Relaxed surfaces of KMnP3O9 (P-6c2)

Miller indices refer to the conventional cell with roughly a = 6.8 Å, c = 10.2 Å. A slab's termination, or an adsorbate's site, needn't be the most stable one. Unless it was free, the lattice is the bulk crystal's, which may come from another functional.

A (20-23) slab with H added as an adsorbate (1 H, 8 K, 8 Mn, 72 O and 24 P atoms, net moment 1 μB), relaxed in r2SCAN+U with the first 27 atoms held:
113
Lattice="6.7057 0 0 3.3528 26.5794 0 0 0 28.1168" pbc="T T F"
O 8.672 26.047 6.734
K 7.521 23.683 7.48
O 8.112 18.498 7.727
O 5.581 25.415 7.685
P 5.531 0.219 7.973
O 4.813 1.518 8.241
O 0.384 0.542 8.255
P 4.942 26.189 8.753
O 1.784 11.033 8.926
O 4.308 17.584 8.983
P 7.815 19.178 8.981
O 6.211 19.354 9.188
O 8.583 25.795 9.224
Mn 3.269 2.273 9.307
O 8.436 20.511 9.32
O 2.424 0.519 9.623
O 4.278 25.206 9.827
K 3.353 15.176 9.899
P 5.011 18.532 9.86
O 9.166 23.454 9.896
O 1.559 3.447 9.979
O 5.804 10.031 10.05
P 2.252 11.61 10.18
O 3.856 11.634 10.152
P 9.465 24.879 10.204
O 8.133 18.18 10.266
Mn 3.353 21.504 10.264
K 7.732 8.507 9.549
O 1.826 12.993 10.599
O 4.209 19.561 10.611
O 7.467 15.802 10.757
P 5.094 10.98 10.915
O 5.173 22.371 10.86
O 4.36 2.677 11.033
O 5.791 17.701 11.054
P 7.3 17.233 11.188
P 1.199 4.117 11.256
O 6.307 4.276 11.307
O 1.954 10.632 11.437
O 1.791 5.461 11.514
Mn 6.868 13.909 11.506
O 5.874 12.067 11.595
O 9.197 25.338 11.599
O 2.72 8.286 11.752
P 5.11 3.499 12.029
O 4.335 10.236 12.149
O 4.956 14.781 12.071
K 6.706 26.352 12.136
P 5.6 22.727 12.238
P 2.861 9.661 12.322
O 9.258 21.423 12.295
O 7.199 22.853 12.279
O 1.497 3.153 12.499
Mn 3.324 6.371 12.622
O 7.725 17.513 12.609
O 4.332 4.485 12.831
O 5.064 23.979 12.841
O 5.847 2.49 13.018
K 3.413 18.931 12.991
O 0.978 0.745 13.075
O 5.077 7.414 13.129
O 5.369 21.421 13.159
P 8.382 22.259 13.168
O 2.86 15.155 13.346
P 0.658 2.151 13.449
P 4.454 15.052 13.449
O 7.396 13.969 13.539
Mn 3.417 25.244 13.515
O 2.449 9.904 13.738
O 9.007 23.339 13.984
O 4.929 16.311 14.112
K 6.556 11.342 14.183
O 7.641 21.241 14.187
O 4.641 13.756 14.347
O 8.466 26.423 14.264
O 7.209 7.721 14.393
P 8.386 14.738 14.355
Mn 6.641 17.406 14.358
O 5.999 19.353 14.385
P 5.617 7.72 14.481
P 6.1 20.859 14.481
O 2.6 6.407 14.562
O 0.893 2.604 14.847
O 5.23 9.057 15.069
O 7.905 15.953 15.078
P 1.635 7.184 15.399
O 2.348 13.706 15.351
O 4.424 25.15 15.396
O 3 0.179 15.527
O 5.298 6.531 15.452
P 4.598 0.275 15.592
K 3.395 3.914 15.604
Mn 3.413 9.834 15.592
O 3.941 11.803 15.679
P 3.884 13.306 15.741
O 5.579 21.515 15.687
O 4.982 1.605 16.138
O 2.177 8.344 16.177
O 0.906 6.148 16.327
P 5.168 26.031 16.342
K 3.449 22.894 16.515
O 8.326 25.685 16.634
O 5.755 4.512 16.76
P 6.043 5.977 16.822
Mn 6.826 2.547 16.923
O 4.378 14.055 16.882
O 1.08 0.417 17.177
O 6.017 24.983 17.288
P 7.499 25.029 17.823
O 5.753 6.845 17.952
O 8.084 23.736 18.157
O 7.395 26.113 18.952
H 8.234 26.364 19.36

A (20-23) slab with H added as an adsorbate (1 H, 8 K, 8 Mn, 72 O and 24 P atoms, net moment 1 μB), relaxed in r2SCAN+U with the first 27 atoms held:
113
Lattice="6.7057 0 0 3.3528 26.5794 0 0 0 28.1168" pbc="T T F"
O 8.672 26.047 6.734
K 7.521 23.683 7.48
O 8.112 18.498 7.727
O 5.581 25.415 7.685
P 5.531 0.219 7.973
O 4.813 1.518 8.241
O 0.384 0.542 8.255
P 4.942 26.189 8.753
O 1.784 11.033 8.926
O 4.308 17.584 8.983
P 7.815 19.178 8.981
O 6.211 19.354 9.188
O 8.583 25.795 9.224
Mn 3.269 2.273 9.307
O 8.436 20.511 9.32
O 2.424 0.519 9.623
O 4.278 25.206 9.827
K 3.353 15.176 9.899
P 5.011 18.532 9.86
O 9.166 23.454 9.896
O 1.559 3.447 9.979
O 5.804 10.031 10.05
P 2.252 11.61 10.18
O 3.856 11.634 10.152
P 9.465 24.879 10.204
O 8.133 18.18 10.266
Mn 3.353 21.504 10.264
K 7.735 8.57 9.452
O 1.832 12.988 10.584
O 4.221 19.582 10.61
O 7.447 15.804 10.676
O 5.112 22.579 10.826
P 5.105 10.996 10.906
O 4.387 2.588 11.036
O 5.791 17.711 11.054
P 1.168 4.146 11.225
P 7.301 17.218 11.194
O 6.271 4.269 11.267
O 1.966 10.62 11.446
O 1.73 5.497 11.495
Mn 6.886 13.949 11.465
O 5.896 12.068 11.574
O 9.179 25.363 11.59
O 2.787 8.281 11.681
P 5.08 3.494 11.993
O 5.011 14.721 12.077
K 6.712 26.418 12.075
O 4.355 10.239 12.156
O 9.112 21.44 12.246
P 5.551 23.024 12.17
O 7.156 23.056 12.248
P 2.893 9.647 12.297
O 1.474 3.187 12.475
Mn 3.317 6.416 12.534
O 7.727 17.411 12.62
O 4.245 4.479 12.734
O 5.084 24.349 12.689
O 0.91 0.791 13.095
O 5.822 2.583 13.077
O 5.175 7.194 13.13
P 8.292 22.324 13.113
K 3.513 18.894 13.166
O 5.181 21.864 13.199
P 0.639 2.208 13.423
O 7.577 13.735 13.408
O 2.985 15.057 13.431
P 4.585 14.989 13.486
Mn 3.328 25.262 13.526
O 2.478 9.794 13.727
O 9.001 23.351 13.944
K 6.642 11.31 14.117
O 5.109 16.217 14.142
O 7.443 21.364 14.107
P 8.505 14.463 14.331
O 8.296 26.332 14.334
O 7.263 7.584 14.415
O 4.818 13.659 14.354
O 2.744 6.449 14.546
P 5.669 7.482 14.499
P 5.905 21.484 14.58
Mn 6.909 17.291 14.668
O 0.924 2.696 14.814
O 5.309 20.23 15.041
O 5.199 8.734 15.17
O 2.493 13.304 15.187
O 7.952 15.531 15.191
K 3.453 4.012 15.384
O 5.479 6.186 15.418
P 1.734 7.151 15.399
O 2.791 0.202 15.47
O 5.801 22.71 15.472
P 4.38 0.28 15.602
Mn 3.484 9.774 15.571
O 4.259 11.616 15.606
O 4.062 25.39 15.573
P 4.029 13.117 15.682
O 4.751 1.696 15.967
O 2.192 8.315 16.208
H 6.664 23.14 16.244
O 1.095 6.016 16.317
K 3.281 22.796 16.446
P 4.955 26.237 16.405
Mn 6.591 2.411 16.591
P 6.253 5.816 16.819
O 6.063 4.323 16.916
O 4.356 13.863 16.882
O 8.048 25.968 16.866
O 7.433 23.545 16.994
O 1.007 0.822 17.134
O 5.7 25.311 17.462
P 7.233 24.865 17.737
O 5.888 6.711 17.901
O 7.615 24.946 19.13

A (20-23) slab (8 K, 8 Mn, 72 O and 24 P atoms), relaxed in r2SCAN+U with the first 27 atoms held:
112
Lattice="6.7057 0 0 3.3528 26.5794 0 0 0 28.1168" pbc="T T F"
O 8.672 26.047 6.734
K 7.521 23.683 7.48
O 8.112 18.498 7.727
O 5.581 25.415 7.685
P 5.531 0.219 7.973
O 4.813 1.518 8.241
O 0.384 0.542 8.255
P 4.942 26.189 8.753
O 1.784 11.033 8.926
O 4.308 17.584 8.983
P 7.815 19.178 8.981
O 6.211 19.354 9.188
O 8.583 25.795 9.224
Mn 3.269 2.273 9.307
O 8.436 20.511 9.32
O 2.424 0.519 9.623
O 4.278 25.206 9.827
K 3.353 15.176 9.899
P 5.011 18.532 9.86
O 9.166 23.454 9.896
O 1.559 3.447 9.979
O 5.804 10.031 10.05
P 2.252 11.61 10.18
O 3.856 11.634 10.152
P 9.465 24.879 10.204
O 8.133 18.18 10.266
Mn 3.353 21.504 10.264
K 7.748 8.515 9.525
O 1.829 12.989 10.601
O 4.209 19.558 10.613
O 7.455 15.793 10.697
O 4.422 2.945 10.878
P 5.105 10.996 10.906
O 5.795 17.694 11.05
O 5.136 22.35 10.983
P 1.268 4.212 11.212
P 7.301 17.217 11.168
O 6.391 4.473 11.315
O 1.926 5.536 11.403
O 1.968 10.63 11.45
Mn 6.875 13.937 11.494
O 5.892 12.083 11.57
O 9.184 25.35 11.59
O 2.791 8.3 11.73
P 5.175 3.646 11.945
O 4.963 14.771 12.073
K 6.579 26.09 12.106
O 4.359 10.268 12.17
P 2.894 9.669 12.323
O 9.095 21.407 12.281
P 5.522 22.772 12.36
O 7.115 22.955 12.431
O 1.559 3.292 12.489
Mn 3.384 6.426 12.597
O 7.744 17.441 12.591
O 4.405 4.565 12.836
O 5.894 2.558 12.856
O 4.932 24.044 12.86
O 1.017 0.838 12.972
K 3.386 19.016 13.021
O 5.139 7.375 13.244
P 8.326 22.274 13.228
P 0.687 2.231 13.333
O 2.871 15.131 13.347
O 5.279 21.52 13.335
O 7.416 13.93 13.527
P 4.464 15.042 13.452
Mn 3.286 25.254 13.552
O 2.478 9.859 13.748
O 9.084 23.306 13.988
O 4.94 16.29 14.126
O 8.278 26.505 14.106
K 6.541 11.363 14.165
O 6.041 19.326 14.23
O 4.656 13.737 14.344
P 8.395 14.711 14.35
Mn 6.656 17.402 14.342
O 7.59 21.297 14.285
O 7.261 7.665 14.497
O 2.696 6.418 14.571
P 5.67 7.619 14.607
P 6.076 20.812 14.552
O 0.865 2.703 14.744
O 7.9 15.915 15.074
K 3.463 3.891 15.346
O 5.249 8.902 15.273
O 2.362 13.672 15.344
O 2.823 0.371 15.401
P 1.732 7.15 15.448
O 6.581 23.982 15.414
P 4.422 0.285 15.463
O 5.432 6.341 15.522
O 4.035 25.643 15.501
Mn 3.444 9.816 15.608
O 3.963 11.767 15.641
P 3.897 13.275 15.727
O 5.512 21.211 15.842
O 4.869 1.627 15.997
O 2.251 8.299 16.249
O 1.063 6.051 16.371
P 5.017 26.361 16.364
K 3.659 23.044 16.541
O 8.063 25.753 16.53
Mn 6.642 2.426 16.577
P 7.042 24.452 16.733
O 6.012 4.349 16.865
P 6.221 5.84 16.878
O 4.389 13.991 16.888
O 1.138 0.932 17.179
O 5.766 25.364 17.342
O 7.66 23.633 17.778
O 5.895 6.669 18.023

A (11-20) slab (6 K, 6 Mn, 54 O and 18 P atoms), relaxed in RPBE with the first 52 atoms held:
84
Lattice="10.2338 0 0 0 11.9966 0 0 0 27.4461" pbc="T T F"
O 2.558 8.598 10.743
P 7.675 11.651 10.827
O 6.379 0.37 11.115
O 8.972 0.37 11.115
O 6.379 3.555 11.243
O 8.972 3.555 11.243
O 2.558 11.115 11.23
P 7.675 8.679 11.408
O 7.675 10.279 11.713
O 6.379 8.072 11.885
O 8.972 8.072 11.885
P 7.675 3.663 12.008
P 2.558 9.661 11.975
O 1.262 2.073 12.098
O 3.855 2.073 12.098
O 2.558 4.28 12.27
P 2.558 2.681 12.575
O 1.262 9.553 12.74
O 3.855 9.553 12.74
O 7.675 5.117 12.753
O 1.262 6.369 12.868
O 3.855 6.369 12.868
O 7.675 2.599 13.24
P 2.558 5.652 13.156
K 0 0 13.723
K 5.117 0 13.723
Mn 0 7.998 13.723
Mn 5.117 7.998 13.723
O 2.558 2.599 14.206
P 7.675 5.652 14.29
O 6.379 6.369 14.578
O 8.972 6.369 14.578
O 2.558 5.117 14.693
O 6.379 9.553 14.706
O 8.972 9.553 14.706
P 7.675 2.681 14.872
O 7.675 4.28 15.176
O 6.379 2.073 15.348
O 8.972 2.073 15.348
P 2.558 3.663 15.438
P 7.675 9.661 15.471
O 1.262 8.072 15.561
O 3.855 8.072 15.561
O 2.558 10.279 15.733
P 2.558 8.679 16.038
O 1.262 3.555 16.203
O 3.855 3.555 16.203
O 7.675 11.115 16.216
O 1.262 0.37 16.331
O 3.855 0.37 16.331
P 2.558 11.651 16.619
O 7.675 8.598 16.703
O 7.709 9.46 7.373
O 2.626 7.907 8.332
P 7.064 9.713 8.675
O 2.648 10.459 8.824
O 5.601 9.717 8.979
P 1.962 8.955 9.165
O 0.487 9.12 9.263
O 7.734 11.161 9.319
O 1.288 0.578 9.528
O 3.823 0.624 9.539
K 4.836 7.253 9.704
P 2.572 11.768 9.73
K 9.928 6.689 9.767
O 7.748 8.602 9.795
Mn 5.141 1.843 10.509
Mn 10.23 1.808 10.501
Mn 0.024 1.843 16.937
Mn 5.113 1.808 16.945
K 4.811 6.689 17.68
K 9.953 7.253 17.741
O 2.631 8.602 17.651
P 7.689 11.768 17.716
O 6.405 0.578 17.918
O 8.94 0.624 17.907
O 2.617 11.161 18.127
O 5.605 9.12 18.184
P 7.08 8.955 18.282
O 0.484 9.717 18.467
O 7.766 10.459 18.622
P 1.947 9.714 18.771
O 7.744 7.907 19.114
O 2.592 9.46 20.073

A (11-20) slab with H added as an adsorbate (1 H, 6 K, 6 Mn, 54 O and 18 P atoms, net moment 0.2 μB), relaxed in RPBE with the first 64 atoms held:
85
Lattice="10.2338 0 0 0 11.9966 0 0 0 27.4461" pbc="T T F"
O 7.709 9.46 6.123
O 2.626 7.907 7.082
P 7.064 9.713 7.425
O 2.648 10.459 7.574
O 5.601 9.717 7.729
P 1.962 8.955 7.915
O 0.487 9.12 8.013
O 7.734 11.161 8.069
O 1.288 0.578 8.278
O 3.823 0.624 8.289
K 9.928 6.689 8.517
K 4.836 7.253 8.454
O 7.748 8.602 8.545
P 2.572 11.768 8.48
Mn 5.141 1.843 9.259
Mn 10.23 1.808 9.251
O 2.558 8.598 9.493
P 7.675 11.651 9.577
O 6.379 0.37 9.865
O 8.972 0.37 9.865
O 6.379 3.555 9.993
O 8.972 3.555 9.993
O 2.558 11.115 9.98
P 7.675 8.679 10.158
O 7.675 10.279 10.463
O 6.379 8.072 10.635
O 8.972 8.072 10.635
P 2.558 9.661 10.725
O 1.262 2.073 10.848
O 3.855 2.073 10.848
P 7.675 3.663 10.758
O 2.558 4.28 11.02
P 2.558 2.681 11.325
O 7.675 5.117 11.503
O 1.262 9.553 11.49
O 3.855 9.553 11.49
O 1.262 6.369 11.618
O 3.855 6.369 11.618
P 2.558 5.652 11.906
O 7.675 2.599 11.99
K 0 0 12.473
K 5.117 0 12.473
Mn 0 7.998 12.473
Mn 5.117 7.998 12.473
O 2.558 2.599 12.956
P 7.675 5.652 13.04
O 6.379 6.369 13.328
O 8.972 6.369 13.328
O 2.558 5.117 13.443
O 6.379 9.553 13.456
O 8.972 9.553 13.456
P 7.675 2.681 13.622
O 7.675 4.28 13.926
O 6.379 2.073 14.098
O 8.972 2.073 14.098
P 2.558 3.663 14.188
P 7.675 9.661 14.221
O 1.262 8.072 14.311
O 3.855 8.072 14.311
O 2.558 10.279 14.483
P 2.558 8.679 14.788
O 1.262 3.555 14.953
O 3.855 3.555 14.953
O 7.675 11.115 14.966
O 3.771 0.399 15.071
O 1.206 0.272 15.186
P 2.539 11.602 15.417
O 7.728 8.664 15.513
Mn 0.015 1.895 15.719
Mn 5.099 1.872 15.729
K 5.164 6.214 15.824
O 2.575 8.558 16.421
P 7.652 11.775 16.468
K 10.096 7.175 16.638
O 6.336 0.502 16.679
O 8.908 0.592 16.692
O 2.669 11.059 16.937
O 5.662 8.907 17.03
P 7.172 8.923 17.078
O 7.73 10.442 17.397
P 2.413 9.617 17.664
O 7.913 7.925 17.902
H 4.544 9.259 18.018
O 1.094 9.463 18.301
O 3.669 9.387 18.558

A (11-20) slab with H added as an adsorbate (1 H, 6 K, 6 Mn, 54 O and 18 P atoms, net moment 1 μB), relaxed in RPBE with the first 64 atoms held:
85
Lattice="10.2338 0 0 0 11.9966 0 0 0 27.4461" pbc="T T F"
O 7.709 9.46 6.123
O 2.626 7.907 7.082
P 7.064 9.713 7.425
O 2.648 10.459 7.574
O 5.601 9.717 7.729
P 1.962 8.955 7.915
O 0.487 9.12 8.013
O 7.734 11.161 8.069
O 1.288 0.578 8.278
O 3.823 0.624 8.289
K 9.928 6.689 8.517
K 4.836 7.253 8.454
O 7.748 8.602 8.545
P 2.572 11.768 8.48
Mn 5.141 1.843 9.259
Mn 10.23 1.808 9.251
O 2.558 8.598 9.493
P 7.675 11.651 9.577
O 6.379 0.37 9.865
O 8.972 0.37 9.865
O 6.379 3.555 9.993
O 8.972 3.555 9.993
O 2.558 11.115 9.98
P 7.675 8.679 10.158
O 7.675 10.279 10.463
O 6.379 8.072 10.635
O 8.972 8.072 10.635
P 2.558 9.661 10.725
O 1.262 2.073 10.848
O 3.855 2.073 10.848
P 7.675 3.663 10.758
O 2.558 4.28 11.02
P 2.558 2.681 11.325
O 7.675 5.117 11.503
O 1.262 9.553 11.49
O 3.855 9.553 11.49
O 1.262 6.369 11.618
O 3.855 6.369 11.618
P 2.558 5.652 11.906
O 7.675 2.599 11.99
K 0 0 12.473
K 5.117 0 12.473
Mn 0 7.998 12.473
Mn 5.117 7.998 12.473
O 2.558 2.599 12.956
P 7.675 5.652 13.04
O 6.379 6.369 13.328
O 8.972 6.369 13.328
O 2.558 5.117 13.443
O 6.379 9.553 13.456
O 8.972 9.553 13.456
P 7.675 2.681 13.622
O 7.675 4.28 13.926
O 6.379 2.073 14.098
O 8.972 2.073 14.098
P 2.558 3.663 14.188
P 7.675 9.661 14.221
O 1.262 8.072 14.311
O 3.855 8.072 14.311
O 2.558 10.279 14.483
P 2.558 8.679 14.788
O 1.262 3.555 14.953
O 3.855 3.555 14.953
O 7.675 11.115 14.966
O 3.805 0.445 14.997
O 1.278 0.348 15.08
P 2.582 11.608 15.402
O 7.746 8.712 15.527
Mn 0.011 1.789 15.681
Mn 5.067 1.887 15.72
K 4.871 6.588 16.368
O 2.625 8.592 16.403
P 7.571 11.813 16.427
O 6.21 0.535 16.542
K 9.948 7.295 16.546
O 8.764 0.734 16.653
H 5.6 2.955 16.759
O 5.58 9.061 16.911
O 2.708 11.138 16.895
P 7.057 9.007 17.069
O 0.521 9.779 17.233
O 7.63 10.561 17.404
P 1.981 9.695 17.539
O 7.768 8.023 17.936
O 2.619 9.414 18.838

A (11-20) slab with H added as an adsorbate (1 H, 6 K, 6 Mn, 54 O and 18 P atoms, net moment 0.3 μB), relaxed in RPBE with the first 64 atoms held:
85
Lattice="10.2338 0 0 0 11.9966 0 0 0 27.4461" pbc="T T F"
O 7.709 9.46 6.123
O 2.626 7.907 7.082
P 7.064 9.713 7.425
O 2.648 10.459 7.574
O 5.601 9.717 7.729
P 1.962 8.955 7.915
O 0.487 9.12 8.013
O 7.734 11.161 8.069
O 1.288 0.578 8.278
O 3.823 0.624 8.289
K 9.928 6.689 8.517
K 4.836 7.253 8.454
O 7.748 8.602 8.545
P 2.572 11.768 8.48
Mn 5.141 1.843 9.259
Mn 10.23 1.808 9.251
O 2.558 8.598 9.493
P 7.675 11.651 9.577
O 6.379 0.37 9.865
O 8.972 0.37 9.865
O 6.379 3.555 9.993
O 8.972 3.555 9.993
O 2.558 11.115 9.98
P 7.675 8.679 10.158
O 7.675 10.279 10.463
O 6.379 8.072 10.635
O 8.972 8.072 10.635
P 2.558 9.661 10.725
O 1.262 2.073 10.848
O 3.855 2.073 10.848
P 7.675 3.663 10.758
O 2.558 4.28 11.02
P 2.558 2.681 11.325
O 7.675 5.117 11.503
O 1.262 9.553 11.49
O 3.855 9.553 11.49
O 1.262 6.369 11.618
O 3.855 6.369 11.618
P 2.558 5.652 11.906
O 7.675 2.599 11.99
K 0 0 12.473
K 5.117 0 12.473
Mn 0 7.998 12.473
Mn 5.117 7.998 12.473
O 2.558 2.599 12.956
P 7.675 5.652 13.04
O 6.379 6.369 13.328
O 8.972 6.369 13.328
O 2.558 5.117 13.443
O 6.379 9.553 13.456
O 8.972 9.553 13.456
P 7.675 2.681 13.622
O 7.675 4.28 13.926
O 6.379 2.073 14.098
O 8.972 2.073 14.098
P 2.558 3.663 14.188
P 7.675 9.661 14.221
O 1.262 8.072 14.311
O 3.855 8.072 14.311
O 2.558 10.279 14.483
P 2.558 8.679 14.788
O 1.262 3.555 14.953
O 3.855 3.555 14.953
O 7.675 11.115 14.966
O 3.897 0.357 14.933
O 1.367 0.325 15.334
P 2.683 11.597 15.422
O 7.64 8.632 15.468
Mn 5.102 1.852 15.711
Mn 10.222 1.808 15.758
K 10.204 6.185 15.855
K 5.182 6.51 16.114
O 2.584 8.564 16.424
P 7.633 11.732 16.484
O 6.333 0.49 16.69
O 8.899 0.528 16.725
O 3.017 11.031 16.898
P 7.812 8.775 17.117
O 9.247 8.379 17.428
O 7.616 10.388 17.39
H 0.105 9.333 17.608
P 2.363 9.698 17.615
O 0.854 10.066 17.632
O 6.697 7.987 17.709
O 3.08 9.293 18.828

A (11-20) slab (6 K, 6 Mn, 54 O and 18 P atoms), relaxed in RPBE with the first 64 atoms held:
84
Lattice="10.2338 0 0 0 11.9966 0 0 0 27.4461" pbc="T T F"
O 7.709 9.46 6.123
O 2.626 7.907 7.082
P 7.064 9.713 7.425
O 2.648 10.459 7.574
O 5.601 9.717 7.729
P 1.962 8.955 7.915
O 0.487 9.12 8.013
O 7.734 11.161 8.069
O 1.288 0.578 8.278
O 3.823 0.624 8.289
K 9.928 6.689 8.517
K 4.836 7.253 8.454
O 7.748 8.602 8.545
P 2.572 11.768 8.48
Mn 5.141 1.843 9.259
Mn 10.23 1.808 9.251
O 2.558 8.598 9.493
P 7.675 11.651 9.577
O 6.379 0.37 9.865
O 8.972 0.37 9.865
O 6.379 3.555 9.993
O 8.972 3.555 9.993
O 2.558 11.115 9.98
P 7.675 8.679 10.158
O 7.675 10.279 10.463
O 6.379 8.072 10.635
O 8.972 8.072 10.635
P 2.558 9.661 10.725
O 1.262 2.073 10.848
O 3.855 2.073 10.848
P 7.675 3.663 10.758
O 2.558 4.28 11.02
P 2.558 2.681 11.325
O 7.675 5.117 11.503
O 1.262 9.553 11.49
O 3.855 9.553 11.49
O 1.262 6.369 11.618
O 3.855 6.369 11.618
P 2.558 5.652 11.906
O 7.675 2.599 11.99
K 0 0 12.473
K 5.117 0 12.473
Mn 0 7.998 12.473
Mn 5.117 7.998 12.473
O 2.558 2.599 12.956
P 7.675 5.652 13.04
O 6.379 6.369 13.328
O 8.972 6.369 13.328
O 2.558 5.117 13.443
O 6.379 9.553 13.456
O 8.972 9.553 13.456
P 7.675 2.681 13.622
O 7.675 4.28 13.926
O 6.379 2.073 14.098
O 8.972 2.073 14.098
P 2.558 3.663 14.188
P 7.675 9.661 14.221
O 1.262 8.072 14.311
O 3.855 8.072 14.311
O 2.558 10.279 14.483
P 2.558 8.679 14.788
O 1.262 3.555 14.953
O 3.855 3.555 14.953
O 7.675 11.115 14.966
O 1.289 0.36 15.036
O 3.818 0.374 15.03
P 2.56 11.592 15.408
O 7.74 8.7 15.517
Mn 0.058 1.829 15.661
Mn 5.08 1.796 15.669
O 2.639 8.589 16.403
K 4.842 6.735 16.478
K 9.907 7.249 16.505
P 7.692 11.801 16.451
O 6.41 0.613 16.648
O 8.951 0.643 16.637
O 5.6 9.206 16.9
O 2.621 11.129 16.908
P 7.07 9.034 17.06
O 0.503 9.668 17.292
O 7.764 10.521 17.404
P 1.972 9.655 17.558
O 7.69 7.969 17.907
O 2.652 9.393 18.839
